Relaxed structures from a DFT study of a Si vacancy near the interface of SiO2 on Si0.75Ge0.25(001) strained to Si

They can include metastable forms and reference structures, such as a clean host or a free molecule. Learned potentials proposed many of the starting structures, and made any amorphous part.

A periodic cell (Ge20H6O69Si112), relaxed in r2SCAN:
207
Lattice="10.8886 0 0 0 10.8886 0 0.5327 0.1803 30.2467" pbc="T T T"
O 2.682 8.281 0.117
O 8.346 2.783 0.295
Si 1.36 7.355 0.509
Si 9.424 8.95 0.61
Si 7.313 1.566 0.74
Si 4.351 4.206 0.653
Si 7.584 7.347 0.748
Si 3.885 9.306 0.652
Si 1.306 1.141 0.788
Si 9.524 3.815 0.844
Si 2.714 5.546 1.858
Si 5.635 8.177 1.875
Si 5.68 2.769 2.049
Si 8.46 10.78 2.007
Si 8.569 5.641 2.051
Si 2.657 10.672 2.128
Si 0.119 2.606 2.17
Si 4.228 6.793 3.246
Si 4.158 1.336 3.315
Si 1.528 4.099 3.333
Si 6.928 9.551 3.33
Si 7.094 4.173 3.375
Si 9.666 1.261 3.493
Si 10.007 7.109 3.474
Si 1.208 9.135 3.473
Si 2.899 2.751 4.711
Ge 5.579 5.435 4.712
Si 2.893 8.098 4.732
Si 8.345 8.239 4.731
Ge 5.551 10.894 4.738
Si 8.351 2.736 4.768
Ge 0.191 5.448 4.798
Ge 0.124 10.759 4.851
Ge 1.546 1.364 6.133
Si 4.238 4.064 6.145
Ge 6.983 6.833 6.122
Si 4.193 9.501 6.127
Ge 6.957 1.39 6.158
Si 9.683 4.063 6.17
Ge 1.606 6.771 6.23
Si 9.608 9.499 6.261
Si 0.151 2.711 7.538
Si 5.584 2.741 7.541
Si 8.329 5.427 7.519
Si 5.576 8.184 7.516
Si 2.88 10.862 7.529
Si 2.934 5.39 7.597
Si 0.147 8.142 7.551
Si 8.295 10.899 7.59
Si 4.213 1.373 8.871
Si 9.661 1.381 8.928
Si 1.542 4.026 8.909
Si 6.976 4.076 8.898
Si 4.252 6.82 8.923
Si 9.676 6.78 8.89
Si 1.51 9.508 8.894
Si 6.926 9.523 8.909
Si 8.315 8.15 10.227
Si 2.908 2.712 10.288
Si 8.324 2.75 10.304
Ge 5.61 5.43 10.304
Ge 11.029 5.383 10.272
Si 2.88 8.189 10.28
Ge 5.537 10.899 10.281
Ge 11.022 10.858 10.297
Si 9.616 9.47 11.643
Ge 1.556 1.356 11.698
Ge 6.91 1.41 11.705
Si 4.241 4.06 11.698
Si 9.679 4.059 11.72
Ge 1.537 6.779 11.673
Ge 7.005 6.823 11.713
Si 4.182 9.558 11.696
Si 10.954 8.095 13.004
Si 5.576 8.228 13.007
Si 8.243 10.817 12.987
Si 11.061 2.71 13.059
Si 2.931 5.422 13.074
Si 8.36 5.426 13.113
Si 5.556 2.776 13.167
Si 2.875 10.89 13.152
Si 9.622 1.281 14.256
Si 1.43 9.419 14.322
Si 1.573 4.052 14.419
Si 4.284 6.878 14.378
Si 6.898 9.524 14.434
Si 6.993 4.129 14.513
Si 9.666 6.799 14.51
Si 4.202 1.416 14.568
Si 10.909 10.745 15.593
Si 8.391 2.645 15.707
Si 2.815 8.148 15.704
Ge 11.108 5.408 15.826
Si 8.286 8.217 15.814
Ge 5.784 5.736 15.852
Ge 5.598 10.916 15.91
Si 3.041 2.968 15.957
O 1.084 0.888 16.298
Si 10.09 3.615 16.988
Si 4.222 4.599 17.094
Si 1.828 6.571 17.136
Si 3.962 9.615 17.083
Si 9.431 9.755 17.106
Si 7.315 1.161 17.162
Si 0.821 2.001 17.449
O 2.33 2.616 17.456
Ge 6.943 7.186 17.51
O 3.041 5.601 17.663
O 8.382 10.903 17.664
H 3.03 10.542 17.785
H 9.654 3.984 18.347
O 5.034 3.981 18.362
O 10.009 8.97 18.427
O 6.824 2.018 18.461
O 1.117 7.214 18.452
Si 5.33 8.574 18.609
O 11.206 1.2 18.763
Si 6.337 3.414 19.121
O 7.56 4.487 19.169
O 9.6 6.424 19.202
Si 10.644 7.676 19.182
Si 8.016 6.044 19.391
O 5.912 9.874 19.451
O 4.73 7.55 19.752
Si 10.917 1.248 20.351
O 5.861 3.117 20.62
O 9.326 1.195 20.711
O 11.049 8.147 20.675
O 0.667 2.624 20.875
O 4.632 0.815 21.026
O 7.741 6.369 20.973
Si 5.618 10.43 20.951
O 0.696 10.794 20.982
O 3.258 3.013 21.21
Si 4.536 7.689 21.361
Si 4.707 2.374 21.465
O 1.571 4.989 21.627
Si 10.924 9.455 21.619
O 7.024 10.908 21.558
O 3.011 7.294 21.722
Si 8.579 0.268 21.827
Si 1.778 3.37 21.773
O 4.911 9.217 21.772
O 9.339 9.726 21.85
O 5.494 6.684 22.176
Si 6.998 6.151 22.404
Si 2.304 6.097 22.552
O 6.989 4.591 22.861
O 5.183 2.578 23.002
O 0.759 9.186 23.029
O 8.71 0.978 23.264
O 1.53 2.826 23.271
O 3.452 5.278 23.348
O 7.654 7.029 23.599
O 1.305 6.709 23.658
Si 6.196 3.545 23.825
H 1.996 3.22 24.016
Si 0.627 8.074 24.191
O 9.979 7.761 24.488
Si 8.06 1.23 24.713
O 7.194 2.596 24.665
O 5.345 4.421 24.889
Si 3.903 5.138 24.883
Si 8.532 7.264 24.939
O 7.144 10.839 25.149
O 2.759 4.173 25.52
O 1.316 8.614 25.531
O 3.985 6.587 25.581
O 9.296 1.447 25.727
O 8.646 5.847 25.732
O 7.929 8.419 25.918
O 5.409 8.84 25.896
H 2.827 10.606 25.942
Si 6.831 9.595 26.15
O 0.717 2.716 26.355
Si 4.509 7.699 26.636
Si 2.141 9.494 26.607
Si 10.115 2.268 26.841
Si 1.987 3.599 26.819
O 9.304 3.635 27.175
Si 8.893 5.207 27.198
O 3.239 8.478 27.27
O 3.026 2.668 27.631
O 5.178 4.229 27.655
O 1.554 4.867 27.708
O 1.137 10.102 27.72
O 6.805 10.222 27.654
O 5.373 6.902 27.761
O 10.086 6.053 27.917
O 5.311 1.527 28.019
O 7.526 5.351 28.035
O 10.296 1.241 28.087
Si 4.488 2.892 28.281
Si 5.955 5.498 28.33
Si 6.102 0.304 28.748
Si 0.525 5.582 28.723
Si 11.009 10.825 28.744
O 9.939 9.723 29.292
O 1.321 6.823 29.384
H 7.845 7.179 29.581
O 5.051 10.32 29.627
O 7.241 1 29.662
O 10.954 4.486 29.814
O 4.354 3.226 29.86
O 5.724 5.439 29.942
O 0.878 0.391 30.089
H 2.619 2.141 30.119

A periodic cell (Ge20H6O69Si112), relaxed in r2SCAN:
207
Lattice="10.8886 0 0 0 10.8886 0 0.5327 0.1803 30.2467" pbc="T T T"
O 2.882 8.195 0.177
O 8.331 2.815 0.352
Si 4.454 4.134 0.637
Si 1.679 7.146 0.644
Si 4.049 9.273 0.632
Si 1.372 1.233 0.67
Si 7.292 1.605 0.793
Si 9.29 9.097 0.884
Si 9.489 3.805 0.999
Si 7.791 7.231 1.175
Si 2.826 5.404 1.816
Si 5.685 8.09 1.945
Si 2.927 0.029 1.958
Si 5.732 2.813 2.08
Si 0.17 8.199 2.128
Si 8.323 10.859 2.111
Si 0.112 2.498 2.163
Si 8.718 5.475 2.568
Si 1.469 4.071 3.247
Si 4.22 1.466 3.298
Si 4.211 6.749 3.256
Si 1.549 9.595 3.333
Si 6.825 9.584 3.369
Si 9.624 1.267 3.55
Si 7.044 4.112 3.503
Ge 10.645 5.432 4.352
Si 2.849 8.144 4.63
Si 2.845 2.799 4.707
Si 8.271 8.323 4.733
Ge 5.527 5.439 4.757
Ge 0.167 10.824 4.835
Ge 5.444 10.909 4.785
Si 8.279 2.671 4.853
Ge 1.311 6.788 5.9
Ge 1.517 1.417 6.146
Si 9.639 4.068 6.114
Ge 6.968 6.855 6.093
Si 4.115 9.469 6.126
Ge 6.867 1.355 6.203
Si 4.155 4.096 6.154
Si 9.625 9.52 6.192
Si 2.723 5.46 7.421
Si 10.991 2.749 7.524
Si 5.503 2.759 7.547
Si 8.288 5.424 7.488
Si 10.974 8.127 7.485
Si 5.526 8.198 7.508
Si 2.823 10.869 7.52
Si 8.252 10.881 7.565
Si 4.119 6.818 8.82
Si 1.445 9.497 8.849
Si 4.156 1.371 8.865
Si 9.609 1.389 8.892
Si 1.479 4.074 8.869
Si 6.919 4.087 8.872
Si 9.623 6.783 8.857
Si 6.895 9.51 8.897
Ge 5.502 5.435 10.233
Si 8.269 8.138 10.216
Si 2.818 8.197 10.242
Si 2.845 2.737 10.252
Si 8.265 2.754 10.277
Ge 10.971 5.4 10.256
Ge 5.498 10.903 10.264
Ge 10.958 10.852 10.259
Si 9.564 9.468 11.627
Ge 1.493 1.362 11.654
Ge 6.865 1.413 11.69
Si 4.184 4.062 11.672
Si 9.622 4.064 11.692
Ge 1.485 6.79 11.652
Ge 6.917 6.815 11.665
Si 4.13 9.555 11.663
Si 11.001 2.709 13.031
Si 10.908 8.103 12.991
Si 5.518 8.226 12.983
Si 8.193 10.816 12.975
Si 5.502 2.778 13.146
Si 2.879 5.428 13.051
Si 8.286 5.425 13.075
Si 2.821 10.898 13.114
Si 9.573 1.281 14.242
Si 1.388 9.426 14.307
Si 1.52 4.05 14.387
Si 4.233 6.879 14.364
Si 6.842 9.519 14.415
Si 4.148 1.411 14.544
Si 6.94 4.128 14.494
Si 9.605 6.797 14.475
Si 10.862 10.744 15.58
Si 8.337 2.644 15.691
Si 2.774 8.155 15.696
Ge 11.053 5.407 15.792
Ge 5.734 5.733 15.838
Si 8.232 8.209 15.793
Si 2.99 2.968 15.928
Ge 5.542 10.908 15.895
O 1.034 0.88 16.299
Si 10.04 3.617 16.964
Si 7.261 1.156 17.144
Si 4.171 4.593 17.076
Si 1.775 6.568 17.107
Si 3.928 9.602 17.099
Si 9.379 9.747 17.085
Si 0.773 2.007 17.434
O 2.281 2.623 17.429
Ge 6.905 7.171 17.499
O 2.987 5.597 17.636
O 8.332 10.899 17.639
H 2.994 10.531 17.796
O 4.975 3.969 18.347
H 9.613 3.992 18.324
O 6.76 2.002 18.447
O 1.062 7.206 18.423
O 9.952 8.958 18.406
Si 5.314 8.559 18.622
O 11.164 1.23 18.762
Si 6.279 3.401 19.107
O 7.51 4.466 19.138
O 9.553 6.41 19.189
Si 10.593 7.666 19.161
Si 7.973 6.016 19.385
O 5.922 9.848 19.463
O 4.743 7.526 19.776
Si 10.894 1.244 20.352
O 5.814 3.118 20.613
O 9.306 1.189 20.722
O 11.004 8.137 20.651
O 0.653 2.601 20.909
O 0.674 10.775 20.948
O 4.629 0.789 21.009
O 7.716 6.303 20.977
Si 5.625 10.41 20.961
O 3.235 2.96 21.268
Si 4.55 7.67 21.386
Si 4.697 2.338 21.477
O 1.585 4.966 21.618
Si 10.907 9.443 21.602
O 7.019 10.906 21.585
O 3.025 7.268 21.739
Si 1.759 3.35 21.807
O 4.919 9.201 21.788
Si 8.575 0.27 21.854
O 9.331 9.726 21.872
O 5.507 6.68 22.223
Si 7 6.104 22.426
Si 2.303 6.072 22.555
O 6.95 4.55 22.899
O 5.202 2.506 23.008
O 0.774 9.168 22.992
O 8.73 0.993 23.283
O 1.481 2.852 23.318
O 3.426 5.251 23.384
O 1.271 6.68 23.628
O 7.72 6.953 23.604
Si 6.171 3.491 23.859
H 1.902 3.286 24.066
Si 0.651 8.069 24.166
O 10.005 7.802 24.514
Si 8.101 1.23 24.747
O 7.186 2.565 24.708
O 5.278 4.33 24.918
Si 3.891 5.149 24.92
Si 8.584 7.218 24.949
O 7.226 10.804 25.165
O 4.096 6.62 25.546
O 1.419 8.595 25.464
O 2.692 4.321 25.643
O 8.761 5.81 25.75
O 9.34 1.487 25.755
O 7.928 8.341 25.923
O 5.434 8.896 26.012
H 2.798 10.611 26.136
Si 6.906 9.574 26.181
O 0.772 2.712 26.486
Si 4.549 7.696 26.674
Si 2.121 9.421 26.66
Si 10.155 2.247 26.921
Si 2.044 3.603 26.942
Si 9.006 5.215 27.241
O 9.355 3.623 27.277
O 3.231 8.4 27.304
O 3.182 2.653 27.579
O 5.368 4.175 27.665
O 0.985 9.887 27.716
O 7.011 10.214 27.674
O 5.408 6.864 27.778
O 10.244 6.049 27.9
O 5.419 1.454 27.968
O 1.645 4.74 28.013
O 10.309 1.161 28.126
O 7.646 5.455 28.077
Si 4.637 2.841 28.252
Si 6.061 5.489 28.344
Si 6.228 0.268 28.735
Si 11.022 10.738 28.797
Si 0.578 5.601 28.873
O 1.379 6.836 29.544
O 9.961 9.748 29.53
O 5.202 10.206 29.559
O 7.279 1.022 29.701
O 4.505 3.124 29.844
O 5.798 5.407 29.947
O 1.119 0.342 29.971
H 2.408 2.47 30.032
O 10.823 4.659 30.004
H 8.24 6.719 30.107

A periodic cell (Ge20H6O69Si112, charge +2), relaxed in r2SCAN:
207
Lattice="10.8886 0 0 0 10.8886 0 0.5327 0.1803 30.2467" pbc="T T T"
O 3.093 8.141 0.018
O 8.362 2.901 0.375
Si 1.823 7.181 0.431
Si 1.362 1.144 0.623
Si 4.424 4.166 0.589
Si 4.162 9.261 0.592
Si 7.315 1.679 0.746
Si 9.161 9.124 0.789
Si 9.545 3.863 1.007
Si 7.795 7.197 1.182
Si 0.387 8.569 1.674
Si 2.806 5.448 1.808
Si 2.943 10.862 1.92
Si 5.722 2.852 2.044
Si 5.718 8.088 1.961
Si 8.3 0.014 2.087
Si 0.169 2.508 2.107
Si 8.762 5.504 2.604
Si 1.479 4.073 3.243
Si 4.214 6.755 3.242
Si 4.225 1.457 3.275
Si 1.535 9.594 3.383
Si 6.839 9.592 3.371
Si 9.646 1.293 3.5
Si 7.046 4.142 3.509
Ge 10.683 5.401 4.423
Si 2.856 8.115 4.644
Si 2.841 2.78 4.697
Ge 5.444 0.03 4.785
Si 8.279 2.67 4.831
Ge 5.493 5.426 4.768
Si 8.143 8.322 4.844
Ge 0.116 10.827 4.84
Ge 1.308 6.801 5.939
Ge 1.495 1.412 6.139
Si 9.605 4.064 6.135
Si 4.101 9.486 6.124
Ge 6.866 1.364 6.198
Si 4.131 4.077 6.159
Ge 6.885 6.831 6.156
Si 9.594 9.501 6.204
Si 2.711 5.447 7.442
Si 10.976 2.746 7.532
Si 8.259 5.418 7.52
Si 10.946 8.129 7.515
Si 5.47 8.209 7.55
Si 2.801 10.875 7.526
Si 5.493 2.755 7.555
Si 8.225 10.881 7.58
Si 4.143 1.368 8.871
Si 9.595 1.383 8.898
Si 1.46 4.066 8.883
Si 6.897 4.077 8.895
Si 4.089 6.811 8.851
Si 9.601 6.777 8.879
Si 1.435 9.496 8.86
Si 6.871 9.511 8.913
Si 8.247 8.138 10.236
Si 2.832 2.734 10.268
Si 8.247 2.743 10.296
Ge 5.484 5.433 10.257
Ge 10.956 5.394 10.277
Si 2.791 8.192 10.27
Ge 5.477 10.906 10.286
Ge 10.945 10.853 10.276
Si 9.55 9.466 11.641
Ge 1.482 1.357 11.668
Ge 6.848 1.41 11.707
Si 4.168 4.058 11.69
Si 9.606 4.055 11.707
Ge 1.465 6.782 11.676
Ge 6.902 6.812 11.685
Si 4.115 9.549 11.679
Si 10.89 8.1 13.013
Si 5.503 8.223 13.007
Si 8.177 10.812 12.991
Si 10.989 2.705 13.053
Si 2.866 5.425 13.075
Si 8.27 5.418 13.095
Si 2.807 10.894 13.135
Si 5.489 2.778 13.167
Si 9.557 1.275 14.255
Si 1.379 9.417 14.323
Si 1.511 4.044 14.407
Si 4.223 6.872 14.386
Si 6.833 9.515 14.433
Si 6.928 4.123 14.517
Si 9.593 6.79 14.495
Si 4.139 1.406 14.558
Si 10.852 10.741 15.594
Si 8.332 2.641 15.712
Si 2.768 8.152 15.717
Ge 11.043 5.401 15.815
Si 8.225 8.206 15.811
Si 2.985 2.964 15.949
Ge 5.729 5.735 15.862
Ge 5.534 10.906 15.912
O 1.024 0.897 16.278
Si 10.034 3.611 16.989
Si 4.166 4.59 17.102
Si 1.767 6.567 17.131
Si 3.919 9.605 17.117
Si 9.374 9.745 17.11
Si 7.252 1.155 17.166
Si 0.769 1.996 17.448
O 2.278 2.614 17.441
Ge 6.903 7.17 17.521
O 2.977 5.591 17.647
O 8.323 10.896 17.647
H 2.981 10.54 17.797
H 9.602 3.99 18.345
O 4.971 3.966 18.365
O 1.056 7.209 18.44
O 9.946 8.954 18.423
O 6.752 2.001 18.461
Si 5.313 8.567 18.64
O 11.164 1.188 18.754
Si 6.275 3.399 19.131
O 7.506 4.465 19.142
O 9.551 6.408 19.197
Si 10.588 7.666 19.187
Si 7.976 6.008 19.405
O 5.926 9.855 19.47
O 4.738 7.529 19.778
Si 10.902 1.232 20.351
O 5.814 3.119 20.634
O 9.314 1.182 20.717
O 10.998 8.139 20.673
O 0.664 2.603 20.867
O 4.636 0.786 21.021
O 7.715 6.298 20.99
Si 5.635 10.411 20.976
O 0.687 10.774 20.965
O 3.238 2.954 21.288
Si 4.547 7.67 21.391
Si 4.698 2.333 21.498
O 1.587 4.97 21.601
Si 10.917 9.447 21.627
O 7.03 10.905 21.596
O 3.02 7.276 21.738
Si 1.752 3.352 21.79
O 4.932 9.195 21.795
Si 8.585 0.279 21.863
O 9.345 9.739 21.91
O 5.495 6.665 22.217
Si 6.987 6.097 22.433
Si 2.305 6.069 22.543
O 6.949 4.547 22.915
O 5.211 2.493 23.027
O 0.789 9.162 23.015
O 8.742 1.033 23.28
O 1.436 2.86 23.297
O 3.433 5.244 23.366
O 1.29 6.668 23.64
O 7.689 6.958 23.615
Si 6.173 3.486 23.873
H 1.859 3.297 24.041
Si 0.651 8.048 24.17
O 10.003 7.763 24.493
Si 8.106 1.238 24.741
O 7.194 2.575 24.738
O 5.269 4.322 24.931
Si 3.893 5.157 24.9
Si 8.579 7.208 24.939
O 7.234 10.801 25.13
O 4.109 6.628 25.529
O 1.376 8.565 25.503
O 2.677 4.359 25.638
O 8.74 5.796 25.746
O 9.328 1.452 25.791
O 7.952 8.341 25.927
O 5.456 8.912 26.003
H 2.758 10.613 26.104
Si 6.933 9.579 26.152
O 0.786 2.674 26.434
Si 4.573 7.706 26.644
Si 2.124 9.409 26.649
Si 10.176 2.236 26.908
Si 2.05 3.57 26.894
Si 9.018 5.205 27.224
O 9.393 3.617 27.288
O 3.26 8.415 27.287
O 3.212 2.631 27.51
O 7.056 10.244 27.643
O 5.388 4.188 27.664
O 5.439 6.878 27.756
O 1.036 9.872 27.776
O 10.271 6.045 27.863
O 5.449 1.486 27.981
O 1.625 4.628 28.037
O 7.678 5.448 28.103
O 10.379 1.178 28.155
Si 4.638 2.86 28.222
Si 6.085 5.506 28.321
Si 6.313 0.32 28.697
Si 0.611 5.6 28.816
Si 10.993 10.701 28.788
O 1.5 6.839 29.385
O 9.858 9.709 29.437
O 7.385 1.106 29.628
O 5.339 10.278 29.606
H 2.383 2.203 29.804
O 4.428 3.167 29.817
O 5.794 5.433 29.932
O 10.853 4.816 30.066
H 8.267 6.691 30.113
O 0.975 11.06 30.133

A periodic cell (Ge20H6O69Si112, charge +3, net moment 1 μB), relaxed in r2SCAN:
207
Lattice="10.8886 0 0 0 10.8886 0 0.5327 0.1803 30.2467" pbc="T T T"
O 2.854 8.204 0.13
O 8.349 2.725 0.26
Si 8.754 9.207 0.547
Si 4.38 4.166 0.619
Si 3.983 9.335 0.593
Si 1.269 1.171 0.657
Si 7.23 1.612 0.713
Si 7.376 7.273 0.689
Si 9.488 3.768 0.836
Si 1.714 7.238 0.791
Si 2.825 5.429 1.927
Si 5.584 8.173 1.93
Si 5.645 2.76 2.038
Si 8.357 5.513 1.96
Si 2.789 10.823 1.955
Si 0.116 2.58 2.133
Si 8.279 10.876 2.092
Si 1.447 9.148 3.016
Si 4.186 1.343 3.275
Si 1.514 4.04 3.326
Si 4.275 6.721 3.286
Si 7.031 4.087 3.369
Si 9.662 6.795 3.401
Si 6.871 9.511 3.385
Si 9.707 1.229 3.472
Si 2.877 8.099 4.606
Ge 0.185 10.567 4.63
Si 2.885 2.695 4.694
Si 8.358 2.683 4.745
Ge 0.138 5.393 4.739
Ge 5.586 5.368 4.746
Si 8.296 8.169 4.718
Ge 5.505 10.88 4.745
Ge 1.515 1.242 6.022
Ge 6.949 1.353 6.132
Si 4.21 4.01 6.135
Si 9.678 4.003 6.149
Ge 1.563 6.778 6.108
Ge 6.964 6.775 6.138
Si 4.154 9.453 6.079
Si 9.651 9.427 6.154
Si 0.151 2.62 7.479
Si 5.577 2.701 7.531
Si 2.888 5.384 7.522
Si 8.334 5.375 7.513
Si 0.141 8.097 7.515
Si 5.542 8.149 7.494
Si 2.856 10.811 7.494
Si 8.323 10.84 7.51
Si 4.195 1.327 8.832
Si 1.529 3.983 8.837
Si 6.932 9.483 8.847
Si 9.654 1.325 8.881
Si 6.968 4.035 8.879
Si 9.675 6.74 8.862
Si 4.216 6.782 8.88
Si 1.496 9.467 8.862
Ge 11.029 5.334 10.243
Si 8.308 8.116 10.2
Ge 5.542 10.859 10.243
Si 2.901 2.689 10.251
Si 8.323 2.698 10.276
Ge 5.592 5.4 10.272
Si 2.863 8.154 10.263
Ge 11.013 10.821 10.276
Ge 1.525 6.741 11.645
Si 9.607 9.436 11.618
Ge 1.547 1.333 11.66
Ge 6.901 1.375 11.673
Si 4.232 4.033 11.663
Si 9.669 4.021 11.686
Ge 6.987 6.794 11.678
Si 4.178 9.525 11.66
Si 11.059 2.683 13.046
Si 10.948 8.067 12.989
Si 5.571 8.203 12.992
Si 8.237 10.787 12.97
Si 5.552 2.751 13.139
Si 2.931 5.4 13.052
Si 8.349 5.394 13.083
Si 2.871 10.87 13.124
Si 9.601 1.269 14.235
Si 1.433 9.393 14.301
Si 1.566 4.049 14.394
Si 4.269 6.863 14.369
Si 6.882 9.507 14.421
Si 4.207 1.391 14.538
Si 6.988 4.101 14.493
Si 9.656 6.764 14.485
Si 10.892 10.72 15.563
Si 8.389 2.631 15.705
Si 2.818 8.141 15.712
Ge 11.104 5.393 15.818
Ge 5.804 5.738 15.825
Si 8.247 8.159 15.784
Si 3.039 2.951 15.92
Ge 5.589 10.898 15.909
O 1.047 0.857 16.294
Si 10.089 3.605 16.981
Si 4.223 4.595 17.111
Si 1.815 6.567 17.143
Si 3.96 9.61 17.1
Si 9.397 9.717 17.107
Si 7.301 1.156 17.166
Si 0.821 1.988 17.444
O 2.34 2.596 17.408
O 3.035 5.589 17.643
Ge 6.942 7.168 17.562
O 8.368 10.882 17.631
H 3.018 10.549 17.768
O 5.051 3.973 18.346
H 9.645 3.986 18.332
O 10 8.941 18.401
O 6.821 2.01 18.462
O 1.109 7.203 18.456
Si 5.338 8.6 18.654
O 11.211 1.218 18.765
Si 6.34 3.401 19.146
O 7.566 4.472 19.17
O 9.6 6.419 19.217
Si 10.644 7.673 19.204
Si 8.033 6.012 19.449
O 5.937 9.9 19.463
O 4.767 7.557 19.78
Si 10.931 1.278 20.363
O 5.845 3.128 20.633
O 9.339 1.223 20.709
O 11.039 8.184 20.676
O 0.681 2.656 20.87
O 4.642 0.825 21.027
O 7.758 6.331 21.017
Si 5.649 10.457 20.978
O 0.716 10.821 20.973
O 3.255 3.02 21.249
Si 4.566 7.708 21.398
Si 4.7 2.376 21.497
O 1.585 5.023 21.617
Si 10.944 9.495 21.634
O 7.051 10.949 21.581
O 3.036 7.319 21.729
Si 1.775 3.404 21.792
O 4.952 9.235 21.789
Si 8.606 0.323 21.859
O 9.368 9.781 21.898
O 5.524 6.71 22.217
Si 7.008 6.132 22.457
Si 2.317 6.123 22.551
O 6.957 4.575 22.901
O 5.188 2.554 23.029
O 0.814 9.216 23.02
O 8.754 1.077 23.275
O 1.491 2.886 23.294
O 3.458 5.291 23.347
O 1.329 6.737 23.665
O 7.69 6.972 23.66
Si 6.167 3.536 23.872
H 1.909 3.316 24.046
Si 0.658 8.109 24.182
O 10.002 7.821 24.46
Si 8.118 1.3 24.736
O 7.18 2.616 24.727
O 5.29 4.399 24.93
Si 3.906 5.222 24.886
Si 8.596 7.27 24.965
O 7.258 10.857 25.136
O 4.091 6.698 25.507
O 1.328 8.648 25.536
O 2.695 4.424 25.617
O 9.343 1.579 25.767
O 8.807 5.897 25.823
O 7.959 8.41 25.937
O 5.447 8.937 25.967
Si 6.91 9.628 26.133
H 2.744 10.69 26.086
O 0.703 2.957 26.505
Si 4.54 7.763 26.636
Si 2.111 9.497 26.656
Si 10.13 2.375 26.921
Si 1.999 3.817 26.932
Si 8.964 5.291 27.309
O 3.241 8.493 27.282
O 9.288 3.699 27.353
O 3.052 2.794 27.612
O 6.951 10.286 27.629
O 5.291 4.216 27.684
O 5.35 6.917 27.778
O 1.06 9.984 27.811
O 1.684 5.06 27.947
O 5.279 1.505 27.988
O 10.357 1.273 28.117
O 7.568 5.489 28.092
O 10.14 6.133 28.099
Si 4.519 2.907 28.254
Si 5.984 5.537 28.331
Si 6.137 0.31 28.671
Si 10.967 10.813 28.77
Si 0.569 5.69 28.936
O 9.786 9.771 29.306
H 7.657 7.26 29.498
O 5.16 10.219 29.524
O 7.217 1.026 29.644
H 2.361 2.173 29.831
O 4.358 3.187 29.855
O 10.988 4.475 29.894
O 1.197 6.905 29.869
O 5.731 5.443 29.954
O 0.791 0.27 30.186
